Relaxed structures from a DFT study of Os on Au's site at the top of the slip by 1/6[11-2] on (111) in Au (Fm-3m)

They can include metastable forms and reference structures, such as a clean host or a free molecule. Learned potentials proposed many of the starting structures, and made any amorphous part.

A guest at one site (Au107Os, net moment 1.5 μB), relaxed in r2SCAN with the slip held:
108
Lattice="8.7494 -5.0515 0 0 10.1029 0 0.802 0.4631 21.5242" pbc="T T T"
Au 5.828 -1.681 1.145
Au 8.748 -1.685 1.144
Au 1.459 0.842 1.146
Au 4.373 0.843 1.146
Au 7.293 0.842 1.139
Au 2.917 3.366 1.146
Au 5.839 3.371 1.149
Au 8.75 3.37 1.148
Au 1.458 5.888 1.145
Au 4.376 5.894 1.139
Au 7.293 5.893 1.148
Au 2.915 8.418 1.144
Au 8.748 -3.367 3.531
Au 4.361 -0.834 3.542
Au 7.285 -0.84 3.519
Au 2.92 1.686 3.533
Au 5.841 1.686 3.521
Au 8.747 1.68 3.522
Au 1.458 4.194 3.542
Au 4.38 4.215 3.521
Au 2.915 6.729 3.519
Au 5.828 6.736 3.522
Au 1.458 9.259 3.531
Au 7.305 4.218 3.552
Au 7.258 -2.51 5.889
Au 2.898 0.013 5.931
Au 5.818 0.015 5.915
Au 8.74 -0.014 5.907
Au 1.46 2.503 5.931
Au 4.406 2.544 5.892
Au 7.308 2.532 5.921
Au 2.922 5.031 5.915
Au 5.847 5.063 5.921
Au 8.775 5.066 5.944
Au 1.455 7.541 5.889
Au 4.358 7.575 5.907
Au 5.827 -1.683 8.293
Au 8.759 -1.712 8.272
Os 1.472 0.85 8.27
Au 4.321 0.838 8.307
Au 7.285 0.849 8.293
Au 2.887 3.323 8.307
Au 5.83 3.366 8.302
Au 8.786 3.412 8.307
Au 1.456 5.888 8.293
Au 4.378 5.885 8.293
Au 7.348 5.903 8.307
Au 2.897 8.441 8.272
Au 6.627 -2.901 10.748
Au 2.237 -0.357 10.677
Au 5.181 -0.38 10.75
Au 8.103 -0.388 10.73
Au 0.809 2.116 10.677
Au 6.643 2.141 10.75
Au 2.262 4.677 10.75
Au 5.175 4.682 10.75
Au 0.801 7.189 10.748
Au 3.716 7.211 10.73
Au 3.74 2.159 10.761
Au 8.076 4.663 10.767
Au 5.18 -2.066 13.134
Au 8.109 -2.067 13.11
Au 0.809 0.467 13.12
Au 3.713 0.455 13.123
Au 6.635 0.457 13.134
Au 2.251 2.988 13.123
Au 5.17 2.985 13.138
Au 8.093 2.987 13.142
Au 0.8 5.519 13.134
Au 3.713 5.518 13.134
Au 6.633 5.515 13.142
Au 2.265 8.057 13.11
Au 8.097 -3.747 15.51
Au 3.719 -1.222 15.514
Au 6.639 -1.225 15.511
Au 2.263 1.307 15.511
Au 5.176 1.301 15.517
Au 8.092 1.303 15.518
Au 0.801 3.832 15.514
Au 3.715 3.832 15.517
Au 6.631 3.828 15.517
Au 2.258 6.362 15.511
Au 5.175 6.356 15.518
Au 0.804 8.886 15.51
Au 6.636 -2.905 17.896
Au 2.261 -0.378 17.896
Au 5.176 -0.379 17.899
Au 8.092 -0.381 17.901
Au 0.803 2.147 17.896
Au 3.719 2.147 17.899
Au 6.636 2.148 17.902
Au 2.26 4.672 17.899
Au 5.178 4.673 17.902
Au 8.093 4.673 17.895
Au 0.802 7.199 17.896
Au 3.716 7.198 17.901
Au 5.178 -2.062 20.281
Au 8.094 -2.065 20.283
Au 0.801 0.463 20.283
Au 3.718 0.463 20.285
Au 6.634 0.463 20.285
Au 2.26 2.988 20.285
Au 5.177 2.989 20.285
Au 8.094 2.991 20.284
Au 0.803 5.515 20.281
Au 3.718 5.514 20.285
Au 6.637 5.514 20.284
Au 2.259 8.042 20.283

A guest at one site (Au107Os, net moment 1.2 μB), relaxed in r2SCAN with the slip held:
108
Lattice="8.7494 -5.0515 0 0 10.1029 0 0.802 0.4631 21.5242" pbc="T T T"
Au 5.833 -1.692 1.137
Au 8.743 -1.681 1.139
Au 8.757 3.371 1.137
Au 1.451 5.897 1.137
Au 7.298 5.898 1.137
Au 2.916 8.412 1.139
Au 4.375 0.841 1.156
Au 1.474 0.851 1.168
Au 7.275 0.851 1.166
Au 2.915 3.368 1.156
Au 5.834 3.368 1.155
Au 4.374 5.875 1.166
Au 8.763 -3.351 3.534
Au 4.375 -0.882 3.506
Au 7.27 -0.839 3.531
Au 8.735 1.701 3.531
Au 1.423 4.23 3.506
Au 7.327 4.23 3.505
Au 2.908 6.715 3.531
Au 5.84 6.715 3.531
Au 1.479 9.264 3.534
Au 2.94 1.697 3.563
Au 5.809 1.699 3.562
Au 4.376 4.182 3.562
Au 7.292 -2.525 5.905
Au 2.936 0.037 5.906
Au 5.812 0.038 5.901
Au 8.751 -0.002 5.902
Au 1.5 2.525 5.906
Os 4.37 2.523 5.893
Au 7.249 2.526 5.902
Au 2.939 5.014 5.901
Au 5.813 5.015 5.902
Au 8.749 5.051 5.905
Au 1.459 7.577 5.905
Au 4.374 7.58 5.902
Au 4.38 0.875 8.248
Au 5.799 3.348 8.245
Au 2.948 3.355 8.248
Au 5.845 -1.662 8.278
Au 8.772 -1.7 8.289
Au 1.412 0.815 8.313
Au 7.332 0.817 8.306
Au 8.727 3.347 8.286
Au 1.483 5.893 8.278
Au 4.374 5.941 8.306
Au 7.262 5.884 8.286
Au 2.914 8.447 8.289
Au 6.625 -2.9 10.739
Au 5.167 -0.364 10.718
Au 3.72 2.148 10.732
Au 6.641 2.159 10.726
Au 2.269 4.657 10.718
Au 5.19 4.672 10.726
Au 8.098 4.675 10.737
Au 0.801 7.187 10.739
Au 2.26 -0.381 10.755
Au 8.091 -0.389 10.751
Au 0.801 2.148 10.755
Au 3.708 7.202 10.751
Au 5.175 -2.058 13.132
Au 8.089 -2.063 13.14
Au 0.796 0.46 13.136
Au 3.721 0.466 13.13
Au 6.635 0.465 13.123
Au 2.264 2.989 13.13
Au 5.18 2.991 13.125
Au 8.095 2.986 13.133
Au 0.805 5.511 13.132
Au 3.72 5.513 13.123
Au 6.633 5.518 13.133
Au 2.257 8.037 13.14
Au 8.093 -3.746 15.523
Au 3.719 -1.22 15.515
Au 6.632 -1.219 15.519
Au 2.26 1.305 15.514
Au 5.179 1.306 15.513
Au 8.091 1.305 15.518
Au 0.803 3.831 15.515
Au 3.72 3.832 15.513
Au 6.635 3.831 15.514
Au 2.26 6.353 15.519
Au 5.176 6.354 15.518
Au 0.803 8.882 15.523
Au 6.634 -2.905 17.903
Au 2.262 -0.377 17.903
Au 5.176 -0.377 17.903
Au 8.093 -0.378 17.899
Au 0.805 2.147 17.903
Au 3.718 2.146 17.899
Au 6.634 2.148 17.905
Au 2.261 4.671 17.903
Au 5.177 4.671 17.905
Au 8.092 4.672 17.904
Au 0.801 7.198 17.903
Au 3.719 7.198 17.899
Au 5.176 -2.07 20.288
Au 8.094 -2.062 20.28
Au 0.808 0.466 20.289
Au 3.721 0.465 20.291
Au 6.634 0.463 20.289
Au 2.263 2.99 20.291
Au 5.176 2.988 20.29
Au 8.091 2.989 20.291
Au 0.795 5.517 20.288
Au 3.718 5.513 20.289
Au 6.634 5.512 20.291
Au 2.261 8.041 20.28

A guest at one site (Au107Os, net moment 1.1 μB), relaxed in r2SCAN with the slip held:
108
Lattice="8.7494 -5.0515 0 0 10.1029 0 0.802 0.4631 21.5242" pbc="T T T"
Au 8.714 -1.663 1.125
Au 5.869 3.388 1.122
Au 2.917 8.378 1.125
Au 5.811 -1.68 1.151
Au 1.484 0.857 1.184
Au 4.35 0.857 1.183
Au 7.277 0.859 1.15
Au 2.917 3.339 1.183
Au 8.771 3.371 1.151
Au 1.45 5.873 1.151
Au 4.382 5.872 1.15
Au 7.305 5.91 1.151
Au 8.792 -3.369 3.522
Au 4.353 -0.804 3.521
Au 7.291 -0.842 3.521
Os 2.917 1.684 3.521
Au 5.79 1.684 3.521
Au 8.75 1.683 3.521
Au 1.48 4.172 3.521
Au 4.354 4.172 3.521
Au 7.291 4.209 3.522
Au 2.916 6.735 3.521
Au 5.833 6.736 3.521
Au 1.479 9.298 3.522
Au 7.306 -2.543 5.893
Au 2.916 0.03 5.859
Au 5.868 -0.022 5.918
Au 8.772 -0.003 5.891
Au 1.484 2.51 5.859
Au 4.35 2.512 5.859
Au 7.278 2.508 5.891
Au 5.811 5.049 5.891
Au 8.712 5.03 5.922
Au 2.915 5.093 5.918
Au 1.451 7.599 5.893
Au 4.383 7.598 5.891
Au 5.843 -1.688 8.297
Au 8.769 -1.692 8.262
Au 1.455 0.84 8.276
Au 4.375 0.841 8.277
Au 7.298 0.837 8.292
Au 2.916 3.368 8.277
Au 5.813 3.356 8.261
Au 8.741 3.363 8.299
Au 1.46 5.904 8.297
Au 4.374 5.902 8.292
Au 7.283 5.889 8.299
Au 2.92 8.44 8.262
Au 2.26 -0.378 10.735
Au 5.18 -0.374 10.744
Au 8.095 -0.387 10.736
Au 0.803 2.146 10.735
Au 3.719 2.147 10.737
Au 6.637 2.151 10.736
Au 2.266 4.673 10.744
Au 5.181 4.672 10.736
Au 8.092 4.672 10.75
Au 3.713 7.204 10.736
Au 6.629 -2.906 10.751
Au 0.798 7.194 10.751
Au 5.173 -2.062 13.137
Au 8.094 -2.062 13.131
Au 0.802 0.463 13.132
Au 3.719 0.464 13.132
Au 6.634 0.465 13.136
Au 2.261 2.989 13.132
Au 5.178 2.989 13.13
Au 8.093 2.988 13.141
Au 0.801 5.511 13.137
Au 3.72 5.513 13.136
Au 6.635 5.515 13.141
Au 2.261 8.041 13.131
Au 8.096 -3.746 15.522
Au 3.717 -1.219 15.522
Au 6.635 -1.22 15.518
Au 2.259 1.304 15.517
Au 5.176 1.306 15.523
Au 8.092 1.304 15.521
Au 0.803 3.829 15.522
Au 3.719 3.829 15.523
Au 6.634 3.83 15.522
Au 2.261 6.356 15.518
Au 5.175 6.356 15.521
Au 0.804 8.884 15.522
Au 6.636 -2.904 17.899
Au 2.263 -0.377 17.91
Au 5.175 -0.379 17.907
Au 8.087 -0.376 17.906
Au 0.805 2.148 17.91
Au 3.717 2.146 17.909
Au 6.633 2.148 17.909
Au 2.26 4.671 17.907
Au 5.176 4.67 17.909
Au 8.099 4.676 17.907
Au 0.803 7.199 17.899
Au 3.718 7.191 17.906
Au 5.177 -2.07 20.28
Au 8.087 -2.059 20.281
Au 0.818 0.472 20.311
Au 3.719 0.462 20.3
Au 6.618 0.472 20.31
Au 2.26 2.99 20.3
Au 5.177 2.989 20.299
Au 8.101 2.992 20.28
Au 0.795 5.518 20.28
Au 3.718 5.496 20.31
Au 6.642 5.52 20.28
Au 2.26 8.033 20.281

A guest at one site (Au107Os, net moment 1.1 μB), relaxed in r2SCAN with the slip held:
108
Lattice="8.7494 -5.0515 0 0 10.1029 0 0.802 0.4631 21.5242" pbc="T T T"
Au 5.833 -1.684 1.14
Au 8.771 -1.721 1.14
Os 1.458 0.842 1.14
Au 4.332 0.842 1.14
Au 7.291 0.841 1.14
Au 2.895 3.33 1.14
Au 5.833 3.368 1.139
Au 8.771 3.405 1.139
Au 1.458 5.893 1.14
Au 4.374 5.894 1.14
Au 7.334 5.893 1.139
Au 2.895 8.456 1.14
Au 8.775 -3.382 3.477
Au 4.41 -0.863 3.536
Au 7.312 -0.845 3.511
Au 2.891 1.669 3.478
Au 5.819 1.667 3.51
Au 8.742 1.705 3.511
Au 4.353 4.206 3.51
Au 7.256 4.189 3.539
Au 1.458 4.251 3.536
Au 5.848 6.718 3.511
Au 2.924 6.755 3.511
Au 1.458 9.29 3.477
Au 7.308 -2.536 5.875
Au 2.918 -0.001 5.886
Au 5.839 -0.003 5.904
Au 8.749 0.008 5.905
Au 1.458 2.527 5.886
Au 4.359 2.517 5.875
Au 7.284 2.521 5.905
Au 5.825 5.048 5.905
Au 2.917 5.058 5.904
Au 8.749 5.051 5.887
Au 1.458 7.597 5.875
Au 4.381 7.573 5.905
Au 5.839 -1.687 8.287
Au 8.749 -1.683 8.285
Au 1.46 0.843 8.282
Au 4.372 0.841 8.285
Au 7.291 0.843 8.294
Au 2.914 3.366 8.285
Au 5.826 3.364 8.285
Au 8.75 3.37 8.286
Au 1.459 5.9 8.287
Au 4.375 5.893 8.294
Au 7.294 5.893 8.286
Au 2.917 8.419 8.285
Au 6.636 -2.904 10.744
Au 2.26 -0.378 10.741
Au 5.175 -0.379 10.745
Au 8.095 -0.38 10.747
Au 0.802 2.146 10.741
Au 3.72 2.148 10.743
Au 6.634 2.148 10.747
Au 2.26 4.671 10.745
Au 5.177 4.671 10.747
Au 8.091 4.671 10.743
Au 0.803 7.199 10.744
Au 3.718 7.2 10.747
Au 5.177 -2.061 13.137
Au 8.094 -2.064 13.139
Au 0.801 0.462 13.136
Au 3.717 0.464 13.141
Au 6.634 0.463 13.138
Au 2.261 2.987 13.141
Au 5.176 2.988 13.14
Au 8.094 2.99 13.139
Au 0.803 5.514 13.137
Au 3.718 5.514 13.138
Au 6.637 5.515 13.139
Au 2.259 8.042 13.139
Au 8.096 -3.746 15.528
Au 3.717 -1.221 15.526
Au 6.629 -1.217 15.525
Au 2.259 1.304 15.527
Au 5.174 1.306 15.528
Au 8.094 1.305 15.517
Au 0.801 3.829 15.526
Au 3.718 3.828 15.528
Au 6.641 3.834 15.525
Au 2.26 6.349 15.525
Au 5.178 6.357 15.517
Au 0.804 8.884 15.528
Au 6.629 -2.901 17.9
Au 2.261 -0.38 17.918
Au 5.16 -0.37 17.928
Au 8.087 -0.375 17.898
Au 0.802 2.148 17.918
Au 3.719 2.147 17.917
Au 6.642 2.15 17.898
Au 2.26 4.654 17.928
Au 5.183 4.678 17.898
Au 8.109 4.682 17.929
Au 0.802 7.191 17.9
Au 3.719 7.191 17.898
Au 5.155 -2.059 20.293
Au 8.058 -2.041 20.267
Au 0.828 0.478 20.326
Au 3.693 0.478 20.327
Au 6.62 0.48 20.293
Au 2.261 2.96 20.327
Au 5.212 3.009 20.265
Au 8.115 2.992 20.294
Au 0.794 5.494 20.293
Au 3.726 5.493 20.293
Au 6.649 5.532 20.294
Au 2.261 7.999 20.267

A guest at one site (Au107Os, net moment 1.1 μB), relaxed in r2SCAN with the slip held:
108
Lattice="8.7494 -5.0515 0 0 10.1029 0 0.802 0.4631 21.5242" pbc="T T T"
Au 5.854 -1.687 1.129
Au 1.433 0.827 1.096
Au 4.361 0.825 1.128
Au 7.284 0.863 1.129
Au 2.895 3.364 1.128
Au 8.749 3.397 1.095
Au 1.466 5.914 1.129
Au 4.39 5.876 1.129
Au 7.316 5.879 1.095
Au 8.749 -1.643 1.155
Au 5.797 3.347 1.157
Au 2.952 8.398 1.155
Au 8.749 -3.367 3.504
Au 4.381 -0.845 3.522
Au 7.291 -0.834 3.523
Au 2.901 1.675 3.492
Au 5.826 1.679 3.524
Au 8.75 1.703 3.494
Au 1.458 4.217 3.522
Au 4.367 4.206 3.524
Au 7.291 4.209 3.504
Au 2.923 6.731 3.523
Au 5.85 6.726 3.494
Au 1.459 9.26 3.504
Au 7.293 -2.526 5.896
Au 2.914 0 5.894
Au 5.831 -0.001 5.905
Au 8.749 0.007 5.896
Au 1.457 2.524 5.894
Au 4.369 2.522 5.897
Au 7.292 2.528 5.894
Au 2.915 5.051 5.905
Au 5.835 5.051 5.894
Au 8.751 5.052 5.894
Au 1.459 7.579 5.896
Au 4.381 7.573 5.896
Au 5.831 -1.685 8.293
Au 8.751 -1.685 8.29
Au 1.46 0.843 8.291
Au 4.373 0.844 8.293
Au 7.29 0.841 8.29
Au 2.917 3.366 8.293
Au 5.835 3.369 8.288
Au 8.75 3.368 8.289
Au 1.456 5.893 8.293
Au 4.374 5.893 8.29
Au 7.292 5.893 8.289
Au 2.916 8.421 8.29
Au 5.178 -0.379 10.75
Au 8.095 -0.378 10.747
Au 6.634 2.149 10.747
Au 2.261 4.674 10.75
Au 5.178 4.671 10.747
Au 8.092 4.672 10.748
Au 3.72 7.2 10.747
Au 6.635 -2.906 10.75
Au 2.259 -0.379 10.751
Au 0.802 2.146 10.751
Au 3.716 2.146 10.752
Au 0.801 7.199 10.75
Au 5.17 -2.059 13.144
Au 8.093 -2.064 13.144
Au 0.801 0.462 13.146
Au 3.716 0.464 13.145
Au 6.637 0.464 13.135
Au 2.26 2.986 13.145
Au 5.182 2.992 13.143
Au 8.095 2.991 13.146
Au 0.802 5.507 13.144
Au 3.72 5.515 13.135
Au 6.637 5.515 13.146
Au 2.258 8.041 13.144
Au 8.092 -3.746 15.536
Au 3.702 -1.211 15.546
Au 6.628 -1.217 15.517
Au 2.261 1.305 15.536
Au 5.184 1.308 15.516
Au 8.093 1.298 15.518
Au 0.802 3.811 15.546
Au 3.725 3.836 15.516
Au 6.651 3.84 15.548
Au 2.261 6.349 15.517
Au 5.17 6.36 15.518
Au 0.802 8.881 15.536
Au 6.599 -2.884 17.885
Au 2.235 -0.364 17.945
Au 5.162 -0.362 17.911
Au 8.086 -0.399 17.911
Au 0.802 2.118 17.945
Au 3.754 2.168 17.883
Au 6.657 2.15 17.912
Au 2.268 4.651 17.911
Au 5.19 4.69 17.912
Au 8.119 4.687 17.944
Au 0.803 7.157 17.885
Au 3.697 7.202 17.911
Au 5.177 -2.063 20.282
Au 8.115 -2.1 20.282
Os 0.802 0.463 20.282
Au 3.676 0.463 20.282
Au 6.635 0.462 20.282
Au 2.239 2.951 20.282
Au 5.177 2.989 20.282
Au 8.114 3.026 20.282
Au 0.802 5.515 20.282
Au 3.718 5.515 20.282
Au 6.678 5.514 20.282
Au 2.238 8.078 20.282
